Relaxed structures: P-3m1 Mg3Sb2(10-11) on Fm-3m KCl(100)

3 cells of Mg3Sb2(10-11) on 6 of KCl(100), with [2-1-1-3] along [011]; the film is strained by +4.8% and −0.8% in the plane and −1.7% along its normal. The learned potential PET-MAD placed the film on the substrate, for up to three pairs of terminations. DFT then relaxed up to 6 Å on each side of the interface, with the rest of the substrate held and the rest of the film rigid, and the same atoms of each slab alone.

The interface (36 Cl, 36 K, 63 Mg and 42 Sb atoms), relaxed in r2SCAN+rVV10:
177
Lattice="-8.8252 0 0 -4.4126 -13.2377 0 0 0 53.76" pbc="T T F"
Cl -8.828 -13.236 6.674
Cl -4.415 -13.236 6.674
K -11.033 -11.03 6.7
K -6.62 -11.03 6.7
Cl -8.828 -8.823 6.674
Cl -4.415 -8.823 6.674
K -6.62 -6.617 6.7
K -2.207 -6.617 6.7
Cl -8.828 -4.411 6.674
Cl -4.415 -4.411 6.674
K -6.62 -2.204 6.7
K -2.207 -2.204 6.7
K -13.23 -13.233 9.792
K -8.818 -13.233 9.792
Cl -11.029 -11.028 9.792
Cl -6.617 -11.028 9.792
K -8.818 -8.82 9.792
K -4.405 -8.82 9.792
Cl -11.029 -6.616 9.792
Cl -6.617 -6.616 9.792
K -8.818 -4.407 9.792
K -4.405 -4.407 9.792
Cl -6.617 -2.203 9.792
Cl -2.204 -2.203 9.792
K -11.031 -11.031 12.916
K -6.619 -11.031 12.916
Cl -8.825 -8.825 12.916
Cl -4.413 -8.825 12.916
K -6.619 -6.619 12.916
K -2.206 -6.619 12.916
Cl -8.825 -4.413 12.916
Cl -4.413 -4.413 12.916
K -6.619 -2.206 12.916
K -2.206 -2.206 12.916
Cl -4.413 0 12.916
Cl 0 0 12.916
Cl -11.031 -11.031 16.036
Cl -6.619 -11.031 16.036
K -8.825 -8.825 16.036
K -4.413 -8.825 16.036
Cl -6.619 -6.619 16.036
Cl -2.206 -6.619 16.036
K -8.825 -4.413 16.036
K -4.413 -4.413 16.036
Cl -6.619 -2.206 16.036
Cl -2.206 -2.206 16.036
K -4.413 0 16.036
K 0 0 16.036
K -6.64 -11.034 19.131
K -6.604 -6.619 19.13
Cl -8.852 -4.408 19.083
K -6.579 -2.211 19.07
Cl -8.814 0 19.076
Cl -8.831 -13.229 19.237
K -11.023 -11.027 19.176
Cl -8.85 -8.81 19.173
Cl -4.404 -8.83 19.217
K -2.218 -6.625 19.162
Cl -4.37 -4.419 19.229
K -2.217 -2.178 19.204
Cl -6.532 -2.194 22.041
K -13.141 -13.152 22.079
Cl -6.683 -11.154 22.148
K -8.627 -4.414 22.093
Cl -6.654 -6.634 22.181
K -8.747 -8.879 22.303
Cl -11.224 -10.849 22.419
K -4.648 -8.773 22.421
Cl -2.201 -6.53 22.379
K -4.5 -4.398 22.465
Cl -1.894 -2.191 22.543
K -4.441 -0.049 22.713
Mg -10.76 -6.32 24.814
Mg -0.827 -1.988 24.822
Mg -11.778 -10.877 24.918
Sb -7.336 -0.393 25.4
Sb -8.707 -4.56 25.532
Sb -9.878 -8.919 25.616
Sb -5.628 -9.85 25.987
Sb -4.472 -5.474 26.046
Mg -7.062 -7.058 26.149
Mg -5.62 -2.616 26.23
Sb -3.108 -0.975 26.233
Mg -8.148 -11.208 26.358
Mg -5.197 -12.614 26.83
Mg -3.614 -8.12 26.903
Mg -2.355 -3.771 26.935
Mg -6.768 -0.113 28.189
Mg -8.246 -4.499 28.291
Mg -9.612 -8.921 28.4
Sb -9.053 -11.636 29.004
Sb -7.468 -7.173 28.996
Sb -6.1 -2.788 29.013
Mg -5.831 -9.714 29.192
Mg -4.6 -5.373 29.244
Mg -3.004 -0.903 29.27
Sb -4.787 -12.531 29.668
Sb -3.289 -8.116 29.713
Sb -1.867 -3.727 29.722
Mg -11.443 -10.806 30.352
Mg -9.972 -6.393 30.352
Mg -8.501 -1.98 30.352
Mg -8.511 -11.574 31.745
Mg -7.04 -7.161 31.745
Mg -5.569 -2.749 31.745
Sb -6.341 -9.824 32.362
Sb -4.87 -5.412 32.362
Sb -3.399 -0.999 32.362
Mg -4.995 -12.549 32.751
Mg -3.524 -8.137 32.751
Mg -2.053 -3.724 32.751
Sb -11.005 -10.861 33.136
Sb -9.534 -6.449 33.136
Sb -8.063 -2.036 33.136
Mg -8.838 -9.109 33.755
Mg -7.367 -4.696 33.755
Mg -5.896 -0.284 33.755
Mg -5.906 -9.877 35.148
Mg -4.436 -5.465 35.148
Mg -2.965 -1.052 35.148
Sb -5.207 -12.54 35.765
Sb -3.737 -8.128 35.765
Sb -2.266 -3.715 35.765
Mg -11.216 -10.853 36.154
Mg -9.745 -6.44 36.154
Mg -8.274 -2.027 36.154
Sb -8.4 -9.165 36.539
Sb -6.93 -4.752 36.539
Sb -5.459 -0.34 36.539
Mg -7.705 -11.825 37.158
Mg -6.234 -7.412 37.158
Mg -4.763 -3 37.158
Mg -4.773 -12.593 38.55
Mg -3.302 -8.181 38.55
Mg -1.831 -3.768 38.55
Sb -11.428 -10.844 39.168
Sb -9.957 -6.431 39.168
Sb -8.486 -2.018 39.168
Mg -8.611 -9.156 39.557
Mg -7.14 -4.744 39.557
Mg -5.67 -0.331 39.557
Sb -7.267 -11.881 39.942
Sb -5.796 -7.468 39.942
Sb -4.325 -3.056 39.942
Mg -5.1 -10.128 40.561
Mg -3.629 -5.716 40.561
Mg -2.158 -1.303 40.561
Mg -10.994 -10.897 41.953
Mg -9.523 -6.484 41.953
Mg -8.052 -2.072 41.953
Sb -8.824 -9.147 42.571
Sb -7.353 -4.734 42.571
Sb -5.882 -0.322 42.571
Mg -7.633 -11.93 43.023
Mg -6.163 -7.517 43.023
Mg -4.692 -3.105 43.023
Sb -4.594 -10.095 43.304
Sb -3.123 -5.682 43.304
Sb -1.653 -1.27 43.304
Mg -12.745 -12.786 44.025
Mg -11.274 -8.374 44.025
Mg -9.803 -3.961 44.025
Mg -8.391 -9.13 45.349
Mg -6.921 -4.717 45.349
Mg -5.45 -0.305 45.349
Sb -7.702 -11.855 46.103
Mg -5.212 -10.367 46.065
Sb -6.231 -7.443 46.103
Mg -3.741 -5.955 46.065
Sb -4.76 -3.03 46.103
Mg -2.27 -1.542 46.065
Sb -12.313 -12.683 46.853
Sb -10.843 -8.271 46.853
Sb -9.372 -3.858 46.853
Mg -10.214 -10.952 47.147
Mg -8.743 -6.539 47.147
Mg -7.272 -2.127 47.147

The strained slab of P-3m1 Mg3Sb2(10-11) alone (63 Mg and 42 Sb atoms), relaxed in r2SCAN+rVV10:
105
Lattice="-8.8252 0 0 -4.4126 -13.2377 0 0 0 35.84" pbc="T T F"
Mg -12.192 -10.733 6.909
Mg -10.713 -6.321 6.914
Mg -9.246 -1.908 6.911
Sb -10.091 -9.001 7.22
Sb -8.615 -4.585 7.222
Sb -7.148 -0.173 7.221
Sb -5.872 -9.821 7.938
Sb -4.395 -5.409 7.939
Sb -2.929 -0.997 7.937
Mg -8.37 -11.321 8.017
Mg -6.892 -6.905 8.019
Mg -5.427 -2.495 8.017
Mg -5.2 -12.544 8.719
Mg -3.727 -8.133 8.717
Mg -2.255 -3.717 8.718
Mg -9.68 -8.916 10.04
Mg -8.208 -4.503 10.043
Mg -6.74 -0.089 10.042
Sb -9.016 -11.607 10.766
Sb -7.545 -7.194 10.766
Sb -6.073 -2.78 10.766
Mg -5.922 -9.727 11.039
Mg -4.452 -5.316 11.037
Mg -2.987 -0.905 11.037
Sb -4.771 -12.534 11.502
Sb -3.299 -8.121 11.501
Sb -1.827 -3.708 11.502
Mg -11.426 -10.798 12.114
Mg -9.955 -6.386 12.114
Mg -8.484 -1.973 12.114
Mg -8.494 -11.566 13.507
Mg -7.023 -7.154 13.507
Mg -5.552 -2.741 13.507
Sb -6.324 -9.817 14.124
Sb -4.853 -5.404 14.124
Sb -3.382 -0.992 14.124
Mg -4.978 -12.542 14.513
Mg -3.507 -8.129 14.513
Mg -2.036 -3.717 14.513
Sb -10.988 -10.854 14.898
Sb -9.517 -6.442 14.898
Sb -8.046 -2.029 14.898
Mg -8.821 -9.102 15.517
Mg -7.35 -4.689 15.517
Mg -5.88 -0.276 15.517
Mg -5.89 -9.87 16.91
Mg -4.419 -5.457 16.91
Mg -2.948 -1.045 16.91
Sb -5.191 -12.533 17.527
Sb -3.72 -8.12 17.527
Sb -2.249 -3.708 17.527
Mg -11.199 -10.845 17.916
Mg -9.728 -6.433 17.916
Mg -8.257 -2.02 17.916
Sb -8.384 -9.158 18.301
Sb -6.913 -4.745 18.301
Sb -5.442 -0.333 18.301
Mg -7.688 -11.818 18.92
Mg -6.217 -7.405 18.92
Mg -4.746 -2.993 18.92
Mg -4.756 -12.586 20.313
Mg -3.285 -8.173 20.313
Mg -1.814 -3.761 20.313
Sb -11.411 -10.836 20.93
Sb -9.94 -6.424 20.93
Sb -8.47 -2.011 20.93
Mg -8.594 -9.149 21.319
Mg -7.124 -4.736 21.319
Mg -5.653 -0.324 21.319
Sb -7.25 -11.874 21.704
Sb -5.779 -7.461 21.704
Sb -4.308 -3.049 21.704
Mg -5.083 -10.121 22.323
Mg -3.612 -5.708 22.323
Mg -2.142 -1.296 22.323
Mg -10.977 -10.889 23.716
Mg -9.506 -6.477 23.716
Mg -8.035 -2.064 23.716
Sb -8.807 -9.14 24.333
Sb -7.336 -4.727 24.333
Sb -5.865 -0.315 24.333
Mg -7.617 -11.922 24.786
Mg -6.146 -7.51 24.786
Mg -4.675 -3.097 24.786
Sb -4.577 -10.087 25.067
Sb -3.107 -5.675 25.067
Sb -1.636 -1.262 25.067
Mg -12.728 -12.779 25.788
Mg -11.257 -8.366 25.788
Mg -9.787 -3.954 25.788
Mg -8.375 -9.122 27.111
Mg -6.904 -4.71 27.111
Mg -5.433 -0.297 27.111
Mg -5.195 -10.36 27.827
Mg -3.724 -5.948 27.827
Mg -2.253 -1.535 27.827
Sb -7.685 -11.848 27.865
Sb -6.215 -7.435 27.865
Sb -4.744 -3.023 27.865
Sb -12.297 -12.676 28.615
Sb -10.826 -8.263 28.615
Sb -9.355 -3.851 28.615
Mg -10.197 -10.944 28.91
Mg -8.726 -6.532 28.91
Mg -7.255 -2.119 28.91
